Relaxed surfaces of YCuO2 (P63/mmc)

Miller indices refer to the conventional cell with roughly a = 3.5 Å, c = 11.4 Å. A slab's termination, or an adsorbate's site, needn't be the most stable one. Unless it was free, the lattice is the bulk crystal's, which may come from another functional.

A (10-10) slab (8 Cu, 16 O and 8 Y atoms), relaxed in r2SCAN:
32
Lattice="3.5243 0 0 0 11.4169 0 0 0 26.4913" pbc="T T F"
O 0 6.76 7.779
Cu 0 8.563 7.802
O 0 10.365 7.779
Y 1.762 5.925 8.71
Y 1.762 11.2 8.71
O 0 1.045 9.653
Cu 0 2.854 9.719
O 0 4.664 9.653
O 1.762 6.74 10.754
Cu 1.762 8.563 10.757
O 1.762 10.385 10.754
Y 0 0.09 11.719
Y 0 5.618 11.719
O 1.762 1.045 12.778
Cu 1.762 2.854 12.793
O 1.762 4.663 12.778
O 0 6.754 13.713
Cu 0 8.563 13.698
O 0 10.372 13.713
Y 1.762 5.798 14.772
Y 1.762 11.327 14.772
O 0 1.032 15.737
Cu 0 2.854 15.734
O 0 4.677 15.737
O 1.762 6.753 16.838
Cu 1.762 8.563 16.773
O 1.762 10.372 16.838
Y 0 0.217 17.781
Y 0 5.492 17.781
O 1.762 1.051 18.712
Cu 1.762 2.854 18.689
O 1.762 4.657 18.712

A (10-10) slab (12 Cu, 24 O and 12 Y atoms), relaxed in r2SCAN with the first 16 atoms held:
48
Lattice="3.5243 0 0 0 11.4169 0 0 0 32.5956" pbc="T T F"
O 0 6.738 13.754
Cu 0 8.563 13.754
O 0 10.387 13.754
Y 1.762 0 14.772
Y 1.762 5.708 14.772
O 0 1.03 15.789
Cu 0 2.854 15.789
O 0 4.679 15.789
O 1.762 6.738 16.806
Cu 1.762 8.563 16.806
O 1.762 10.387 16.806
Y 0 0 17.824
Y 0 5.708 17.824
O 1.762 1.03 18.841
Cu 1.762 2.854 18.841
O 1.762 4.679 18.841
O 0 6.758 7.786
Cu 0 8.563 7.81
O 0 10.367 7.786
Y 1.762 5.913 8.71
Y 1.762 11.213 8.71
O 0 1.043 9.667
Cu 0 2.854 9.737
O 0 4.665 9.667
O 1.762 6.746 10.747
Cu 1.762 8.563 10.736
O 1.762 10.38 10.747
Y 0 0.056 11.723
Y 0 5.653 11.723
O 1.762 1.048 12.749
Cu 1.762 2.854 12.741
O 1.762 4.661 12.749
O 0 6.756 19.847
O 0 10.369 19.847
Cu 0 8.563 19.854
Y 1.762 5.764 20.873
Y 1.762 11.361 20.873
O 0 1.037 21.849
O 0 4.671 21.849
Cu 0 2.854 21.859
O 1.762 6.752 22.929
Cu 1.762 8.563 22.858
O 1.762 10.374 22.929
Y 0 0.204 23.886
Y 0 5.504 23.886
O 1.762 1.05 24.81
Cu 1.762 2.854 24.786
O 1.762 4.658 24.81
